Relaxed structures: amorphous Al62La31Sc7 oxide

A learned potential made each cell by melting and quenching, and DFT then relaxed it at 0 K.

A cell of the glass, with its volume free (Al25La12O60Sc3), relaxed in r2SCAN+rVV10:
100
Lattice="10.9712 0 0 0 10.9712 0 0 0 10.9712" pbc="T T T"
Al 9.331 6.519 0.256
La 4.194 0.321 0.423
O 5.569 4.617 0.563
O 10.918 5.907 0.551
Sc 9.116 10.604 0.816
O 8.155 1.448 0.963
Al 5.993 8.869 1.058
O 1.934 10.927 1.076
Al 7.05 5.539 1.42
O 5.94 7.144 1.442
O 10.537 9.344 1.568
La 2.045 8.643 1.734
O 4.407 9.355 1.696
O 7.582 9.36 1.724
O 3.803 2.157 1.905
O 7.9 3.926 1.928
O 8.58 6.738 1.859
Al 8.867 2.428 2.319
La 3.946 4.534 2.353
O 10.54 2.883 2.549
O 9.164 0.264 2.931
Al 8.129 8.126 2.883
O 5.886 0.466 3.012
La 1.459 1.623 3.11
O 6.318 5.423 3.12
La 10.767 5.229 3.209
O 1.327 7.012 3.242
Al 5.603 6.998 3.235
Al 10.241 9.857 3.212
Al 4.791 1.765 3.32
Al 7.53 0.485 3.6
O 2.184 3.889 3.739
O 3.999 6.615 3.718
O 7.903 2.266 3.875
O 5.32 3.309 3.924
Al 7.22 4.061 3.911
O 0.672 10.522 3.923
O 6.711 8.075 3.994
O 9.33 8.643 4.074
O 8.782 5.103 4.217
Al 2.542 7.307 4.442
O 3.614 1.18 4.481
O 2.898 9.001 4.532
La 4.723 10.122 5.153
O 7.425 10.792 5.216
O 1.263 1.879 5.834
La 3.242 3.219 5.773
O 7.288 4.154 5.769
O 10.676 5.907 5.869
Al 9.04 5.098 6.005
O 2.428 6.586 6.056
La 7.902 8.473 6.22
La 0.545 10.311 6.199
La 8.016 1.805 6.435
O 9.67 3.483 6.487
O 5.168 8.155 6.517
O 4.684 5.212 6.85
Al 4.048 6.841 6.781
O 5.708 2.546 6.987
Al 0.175 2.707 6.968
Al 6.144 4.285 7.033
Al 1.009 5.913 6.998
O 8.232 6.221 7.226
O 1.477 4.188 7.299
O 4.082 0.391 7.398
O 10.264 1.008 7.359
O 9.885 9.035 7.369
O 2.063 9.321 7.572
O 6.71 9.933 7.797
Al 4.754 1.795 8.232
O 3.646 7.243 8.446
Al 2.897 10.608 8.402
O 3.558 3.034 8.53
O 1.018 6.677 8.642
O 6.698 4.552 8.673
Sc 5.279 8.692 8.688
O 0.225 2.785 8.845
O 8.31 1.7 8.96
Al 1.882 3.375 8.952
Al 7.734 6.164 8.969
Al 10.054 1.452 9.085
Al 2.185 8.179 9.126
Al 9.983 8.811 9.111
O 6.254 7.104 9.222
O 2.097 0.799 9.419
Sc 7.202 10.894 9.368
La 4.503 5.396 9.61
O 9.212 7.298 9.647
O 3.509 9.51 9.637
O 5.626 1.401 9.697
O 0.669 9.231 9.824
O 8.863 9.95 9.887
O 2.167 4.526 10.241
Al 1.216 5.997 10.336
O 6.006 9.71 10.485
Al 1.038 10.876 10.536
O 10.534 0.792 10.635
La 7.242 3.106 10.598
O 8.006 5.446 10.708
O 2.388 7.237 10.787

A cell of the glass, with its volume free (Al24La13O60Sc3), relaxed in r2SCAN+rVV10:
100
Lattice="10.9996 0 0 0 10.9996 0 0 0 10.9996" pbc="T T T"
O 6.432 5.189 0.014
O 7.756 2.044 0.205
La 1.231 1.051 0.392
O 7.584 7.864 0.355
Al 9.07 0.993 0.507
O 3.112 4.902 0.681
O 4.972 8.32 0.745
O 5.142 1.96 0.76
O 9.063 10.272 0.802
Al 9.105 8.533 0.917
Al 3.361 8.981 0.945
O 3.36 10.728 0.947
O 0.312 4.283 1.212
Al 6.71 1.907 1.553
Al 1.654 5.367 1.564
O 1.054 7.029 1.551
O 8.315 5.848 1.711
O 10.174 1.514 1.767
Al 6.709 5.141 1.819
O 0.76 10.146 1.954
La 3.991 3.451 2.349
O 7.208 0.563 2.496
O 2.14 1.914 2.475
O 6.713 3.417 2.493
O 5.187 5.625 2.521
O 9.826 8.223 2.483
Al 0.792 8.447 2.62
O 2.814 8.611 2.613
O 2.106 4.81 3.186
La 0.077 3.162 3.323
La 9.722 10.622 3.258
La 4.736 7.51 3.573
La 2.418 10.881 3.575
Sc 8.96 6.596 3.654
O 6.665 8.861 3.664
Al 6.427 10.619 3.712
O 4.774 0.07 4.08
Al 7.529 3.635 4.099
O 8.994 2.72 4.23
O 7.401 5.368 4.29
O 10.453 5.518 4.306
O 0.605 8.984 4.289
O 0.289 0.92 4.662
O 3.983 3.498 4.797
Al 2.67 4.651 4.829
O 7.588 10.7 5.101
O 8.94 8.064 5.206
O 3.427 6.158 5.32
Al 7.327 8.787 5.411
O 6.681 2.925 5.469
O 5.813 7.613 5.831
O 1.346 4.18 5.887
Al 0.03 5.402 5.977
La 4.929 1.397 6.149
Sc 10.859 8.523 6.116
La 5.621 5.006 6.244
Al 0.893 0.757 6.308
La 8.577 1.674 6.287
O 0.963 6.859 6.508
O 2.562 1.243 6.646
O 1.008 10.072 6.75
Al 2.689 6.682 6.86
O 9.798 5.172 7.104
O 7.125 9.089 7.201
O 3.472 8.138 7.346
Al 5.247 8.455 7.335
O 10.818 1.625 7.368
O 4.968 10.263 7.459
O 4.712 3.089 7.758
O 6.883 1.089 7.857
O 9.808 8.944 7.877
O 6.907 4.821 8.046
O 3.325 5.487 8.005
La 2.451 3.237 8.106
Al 8.236 8.311 8.34
O 8.746 3.074 8.358
Al 8.672 5.04 8.379
La 2.692 10.133 8.387
Al 6.487 10.503 8.461
Al 10.206 2.291 8.856
O 8.235 6.738 9.027
O 5.579 8.003 9.079
La 6.52 2.975 9.331
O 7.747 9.623 9.495
Sc 10.103 9.945 9.598
O 3.183 1.339 9.745
O 0.485 3.165 9.654
O 0.971 10.35 9.827
O 9.896 0.981 9.961
O 0.988 5.903 10.07
La 4.177 6.317 10.131
O 5.558 10.582 10.112
O 9.216 4.886 10.189
Al 10.917 4.61 10.53
O 2.524 8.196 10.577
Al 6.261 8.854 10.563
O 10.332 8.197 10.687
Al 8.009 6.141 10.803
Al 0.915 7.459 10.791
Al 4.373 0.659 10.863

A cell of the glass, with its volume free (Al25La12O60Sc3), relaxed in r2SCAN+rVV10:
100
Lattice="10.8946 0 0 0 10.8946 0 0 0 10.8946" pbc="T T T"
Al 3.606 0.655 0.031
O 9.528 3.506 0.132
Al 5.965 3.757 0.385
Al 6.441 6.661 0.532
O 2.057 5.534 0.621
Al 1.053 9.513 0.64
O 2.783 10.13 0.661
O 4.693 6.604 0.861
Al 3.76 5.128 1.211
O 7.288 2.807 1.298
O 10.561 8.289 1.264
Al 1.089 7.053 1.376
O 4.268 1.356 1.482
O 1.183 2.748 1.511
La 6.454 0.498 1.79
O 5.237 4.31 2.017
O 0.654 10.634 1.969
O 0.018 5.771 2.092
O 7.281 6.384 2.088
Al 1.166 4.399 2.167
O 8.472 10.03 2.393
O 2.878 4.579 2.747
O 2.052 7.815 2.704
O 5.297 9.402 2.733
Al 10.079 10.549 2.934
La 8.931 3.492 2.977
Al 6.007 5.542 3.013
Sc 4.031 2.592 3.12
Al 0.89 2.046 3.166
La 9.272 7.343 3.175
La 3.021 10.063 3.184
O 10.14 1.377 3.295
O 5.807 1.63 3.613
O 2.434 1.413 3.676
O 0.447 3.692 3.698
O 4.949 6.688 3.827
Al 5.824 8.25 3.982
O 6.772 4.457 4.136
O 10.138 9.439 4.334
La 2.641 6.277 4.488
O 7.373 7.5 4.605
O 9.112 5.208 4.745
O 7.975 2.093 4.833
Al 6.329 2.867 4.924
O 4.547 3.114 5.052
O 0.297 7.026 5.137
O 5.608 9.273 5.404
Al 0.363 8.77 5.523
O 1.907 9.608 5.529
La 7.961 10.679 5.502
Sc 7.258 5.65 5.776
Al 10.227 5.806 5.944
O 3.465 7.619 6.274
O 9.831 0.575 6.49
Al 3.696 3.317 6.519
O 3.328 5.034 6.512
O 6.799 3.676 6.595
O 2.127 2.577 6.727
La 9.261 2.736 6.707
Al 6.067 8.373 6.846
O 0.039 4.553 6.861
Al 3.287 9.271 6.868
O 8.887 6.342 7.045
O 5.86 6.614 7.028
O 3.639 0.153 7.067
O 10.547 8.713 7.138
O 7.667 8.983 7.218
Al 4.095 6.359 7.339
La 1.268 0.444 7.434
O 6.452 1.005 7.503
Al 9.007 8.01 7.633
Al 1.164 3.607 7.744
O 4.574 3.012 8.048
O 4.958 9.119 7.977
Al 5.067 0.066 8.119
Al 6.417 2.717 8.167
O 2.191 9.178 8.284
O 0.118 2.369 8.447
O 8.2 3.17 8.739
O 3.517 6.533 8.987
Sc 0.594 8.27 9.033
O 2.153 4.156 9.059
O 0.515 6.229 9.145
O 9.323 7.806 9.328
Al 3.51 3.11 9.463
La 9.219 5.293 9.568
Al 2.093 5.789 9.726
O 2.632 1.633 9.867
O 4.869 10.88 9.905
O 6.258 2.522 9.991
O 0.179 10.112 10.073
La 4.169 8.492 10.267
Al 8.05 2.499 10.498
O 6.923 5.184 10.589
O 8.637 0.851 10.732
La 0.142 1.674 10.688
O 4.205 3.988 10.78
O 1.726 7.941 10.799
O 6.664 8.245 10.75
La 8.686 9.446 10.831

A cell of the glass, with its volume free (Al25La13O60Sc2), relaxed in r2SCAN+rVV10:
100
Lattice="10.991 0 0 0 10.991 0 0 0 10.991" pbc="T T T"
La 7.856 7.386 0.042
Al 1.521 0.894 0.073
O 9.783 5.762 0.191
Sc 3.452 3.58 0.333
O 4.865 5.129 0.254
O 5.315 2.371 0.543
Al 8.007 0.058 0.823
O 2.94 0.006 1.006
O 6.373 10.448 1.01
La 9.676 3.406 1.118
O 5.651 7.78 1.067
O 7.32 4.174 1.259
O 0.529 1.657 1.385
O 9.313 9.973 1.424
O 7.964 1.652 1.516
O 0.335 7.522 1.455
La 2.429 8.613 1.549
Al 4.939 6.265 1.597
Al 6.506 2.627 1.814
Al 5.841 9.223 2.132
O 2.941 3.013 2.223
O 3.305 6.417 2.16
O 0.388 4.222 2.534
Al 1.253 2.73 2.579
O 8.305 6.615 2.699
Al 7.414 5.063 2.81
O 5.786 5.682 3.03
O 4.341 9.399 3.023
La 10.683 6.316 3.194
O 1.48 9.882 3.227
La 3.248 0.457 3.424
O 5.83 2.936 3.37
O 8.653 4.019 3.518
O 6.926 9.04 3.456
La 10.402 10.456 3.562
La 3.741 4.679 3.808
Al 7.95 7.792 4.035
O 1.238 1.827 4.085
O 9.589 8.247 4.51
O 9.054 1.128 4.832
Al 8.821 2.887 4.893
Al 5.88 2.608 5.098
O 3.31 6.665 5.118
O 5.072 1.066 5.152
La 4.911 8.382 5.208
O 6.963 7.111 5.315
O 10.386 3.487 5.506
O 2.01 4.193 5.479
Al 1.038 2.701 5.604
O 7.363 3.223 5.808
O 0.364 6.245 5.82
O 2.948 10.539 5.789
O 4.778 3.805 5.865
O 10.843 10.431 6.022
Al 2.096 5.904 6.091
Al 9.375 0.389 6.443
Al 10.431 4.9 6.53
Al 4.335 0.361 6.578
Al 1.492 10.625 6.85
O 1.298 1.513 6.877
La 6.676 5.525 6.93
La 10.131 8.214 7.01
O 9.046 5.748 7.136
O 5.3 9.983 7.056
O 8.514 10.1 7.328
Al 4.044 3.422 7.445
O 9.292 1.627 7.604
O 5.26 7.291 7.649
O 4.097 1.668 7.731
O 1.171 8.987 7.704
O 2.445 5.949 7.769
O 10.919 4.006 8.025
O 2.443 3.481 8.143
Al 5.408 8.867 8.375
Al 2.175 1.756 8.539
O 5.1 4.361 8.481
O 2.381 10.939 8.544
Al 10.258 2.429 8.723
Al 1.433 4.843 8.781
Al 7.72 10.704 8.811
O 0.19 6.208 9.063
O 6.643 1.068 9.21
Sc 9.442 5.24 9.195
Al 2.02 9.306 9.261
O 7.499 5.802 9.407
O 3.941 9.009 9.425
O 6.816 9.212 9.354
La 3.848 6.475 9.513
O 0.591 1.752 9.595
O 9.12 3.314 9.799
La 6.659 3.394 9.863
O 9.884 8.279 10.1
O 8.851 10.935 10.196
La 4.683 0.302 10.282
O 2.897 1.914 10.297
O 1.836 7.815 10.281
O 2.178 4.829 10.397
O 0.848 10.233 10.621
Al 0.183 7.047 10.671
Al 10.143 9.86 10.811

A cell of the glass, with its volume free (Al25La12O60Sc3), relaxed in r2SCAN+rVV10:
100
Lattice="10.917 0 0 0 10.917 0 0 0 10.917" pbc="T T T"
O 10.627 0.832 0.007
O 1.773 2.755 0.042
Al 4.129 6.729 0.118
O 0.783 7.337 0.188
O 6.752 9.323 0.363
O 5.291 3.528 0.511
La 8.381 7.618 0.573
O 7.98 5.329 0.838
O 2.971 5.634 0.927
Sc 1.5 0.902 0.953
Al 6.197 4.953 1.076
O 4.081 8.085 1.306
O 7.073 0.872 1.623
O 3.517 0.698 1.673
O 0.843 9.655 1.729
La 3.392 3.302 1.821
Al 1.076 7.84 1.83
O 9.694 3.259 1.856
O 8.775 9.746 1.851
Al 7.06 10.051 1.937
O 5.226 6.064 2.08
Al 8.482 4.438 2.264
O 6.891 3.781 2.496
Al 3.392 6.271 2.6
Al 5.313 7.96 2.647
O 1.36 2.003 2.738
O 10.381 7.655 2.703
Al 10.245 9.483 2.681
Al 6.815 2.068 2.839
O 5.511 9.85 2.792
O 7.067 7.776 2.875
Al 0.127 3.238 2.981
O 0.579 4.915 3.042
Al 4.385 0.297 3.137
O 2.054 7.347 3.18
O 5.187 1.835 3.536
O 8.776 5.587 3.57
O 3.437 4.825 3.675
Al 10.495 6.173 3.759
O 4.321 7.409 4.043
O 10.144 10.347 4.134
Al 7.352 6.574 4.201
O 7.842 1.937 4.275
O 3.371 10.658 4.452
O 10.692 2.827 4.627
La 1.059 0.513 4.879
O 6.131 5.478 4.88
Al 4.36 5.703 4.996
Al 2.698 7.94 5.002
Al 9.173 2.369 5.331
O 1.265 8.956 5.419
O 10.835 6.069 5.471
O 7.996 7.5 5.508
La 6.056 3.086 5.637
La 8.195 9.87 5.558
La 1.555 4.456 5.813
O 2.86 6.372 5.8
O 5.986 10.442 5.894
Al 4.233 10.324 5.958
O 9.655 0.914 6.178
O 4.124 4.257 6.19
O 8.646 3.609 6.446
O 3.681 8.718 6.457
O 1.164 2.173 7.034
Al 0.445 8.884 6.953
O 3.984 0.743 7.08
La 9.143 6.038 7.087
O 9.623 8.593 7.168
O 6.794 2.017 7.466
Al 10.668 1.223 7.558
O 0.519 10.535 7.722
Al 4.059 4.901 7.84
Sc 5.917 0.218 7.908
O 5.039 6.419 7.86
Al 4.172 8.025 8.048
Al 8.049 3.072 8.151
O 2.363 4.832 8.246
O 1.061 7.819 8.187
O 7.783 10.37 8.173
O 7.39 4.783 8.273
Al 8.538 8.866 8.532
O 9.636 2.16 8.631
La 2.894 1.972 8.708
O 5.067 9.385 8.668
O 4.754 3.617 8.786
Al 6.48 6.119 8.902
O 7.735 7.357 8.893
O 10.577 5.292 9.087
Sc 1.404 6.282 9.363
O 3.348 7.469 9.594
O 5.302 1.109 9.731
Al 5.824 2.79 9.923
O 7.593 2.755 9.937
La 0.757 9.465 9.947
O 9.384 9.19 10.018
O 2.423 0.114 10.166
La 10.465 3.449 10.442
La 8.404 0.507 10.479
O 5.742 6.096 10.511
La 4.498 10.074 10.85

A cell of the glass, with its volume free (Al25La12O60Sc3), relaxed in r2SCAN+rVV10:
100
Lattice="10.8835 0 0 0 10.8835 0 0 0 10.8835" pbc="T T T"
Sc 5.058 10.558 0.022
Al 8.145 10.568 0.097
O 2.991 10.286 0.23
Al 2.721 1.33 0.392
Al 1.345 9.643 0.407
O 1.533 7.89 0.622
O 2.248 3.193 0.705
O 8.898 1.004 0.878
O 7.538 9.138 0.922
O 3.957 5.532 1.043
La 6.894 2.435 1.096
Al 0.572 3.77 1.13
O 0.417 5.535 1.158
La 8.938 6.449 1.448
O 5.132 8.068 1.569
O 0.561 10.671 1.615
Al 3.402 4.042 1.762
O 5.867 10.855 1.895
O 4.928 3.269 2.218
O 2.77 1.162 2.257
O 7.798 4.401 2.29
O 10.509 3.014 2.405
La 5.807 5.852 2.418
O 10.187 8.094 2.416
Al 6.312 9.098 2.389
Sc 9.983 0.98 2.478
Al 1.673 10.854 2.999
O 2.361 4.687 3.055
La 1.233 7.011 3.085
O 2.416 9.285 3.124
O 7.474 7.906 3.205
Al 9.126 3.771 3.357
O 9.906 5.492 3.443
O 8.344 2.053 3.524
O 8.921 10.368 3.543
La 4.642 0.973 3.661
Al 9.064 8.627 3.668
O 5.244 9.356 4.097
O 0.619 0.716 4.215
Al 3.459 9.013 4.525
O 5.82 5.416 4.617
Al 8.263 0.644 4.663
O 9.8 7.763 5.039
O 4.406 2.745 5.099
La 2.434 3.78 5.1
Al 9.526 5.955 5.093
O 2.658 7.532 5.058
O 6.598 0.618 5.201
O 8.953 4.011 5.197
O 3.235 10.609 5.335
La 6.46 3.281 5.681
Al 6.141 9.628 5.705
Al 0.164 1.029 5.905
Al 6.274 6.434 5.941
O 9.291 1.025 6.033
O 0.048 5.451 6.118
O 8.056 6.374 6.083
O 7.878 9.392 6.052
O 0.611 2.72 6.315
O 5.512 7.955 6.302
Al 10.182 3.866 6.467
Al 8.774 7.995 6.681
O 2.815 5 6.982
Al 2.913 0.005 7.073
O 1.052 0.211 7.229
O 5.871 5.202 7.196
La 1.668 7.236 7.163
O 5.511 10.214 7.285
O 10.322 8.247 7.56
O 3.046 9.24 7.744
O 3.402 1.554 7.781
La 7.604 0.398 7.861
O 6.244 2.356 7.878
Al 4.268 5.28 7.918
Al 4.74 8.656 7.861
O 9.492 3.832 8.051
O 7.856 7.562 8.293
O 4.18 6.951 8.397
Al 4.7 2.241 8.756
La 7.663 5.217 8.787
Al 0.473 0.383 8.936
O 9.807 1.212 8.912
La 1.806 3.537 8.9
O 4.186 3.94 9.05
Al 9.976 8.587 9.215
O 1.676 5.997 9.374
Al 9.49 2.81 9.548
O 5.312 8.939 9.614
O 8.642 9.656 9.559
O 0.427 9.674 9.753
O 1.55 1.32 9.924
Sc 7.109 8.162 10.029
O 6.786 0.502 10.192
O 7.981 3.385 10.216
O 9.973 7.139 10.211
O 10.799 3.53 10.409
O 4.38 1.587 10.464
Al 0.682 6.556 10.657
La 3.746 7.386 10.711
O 6.998 6.327 10.776
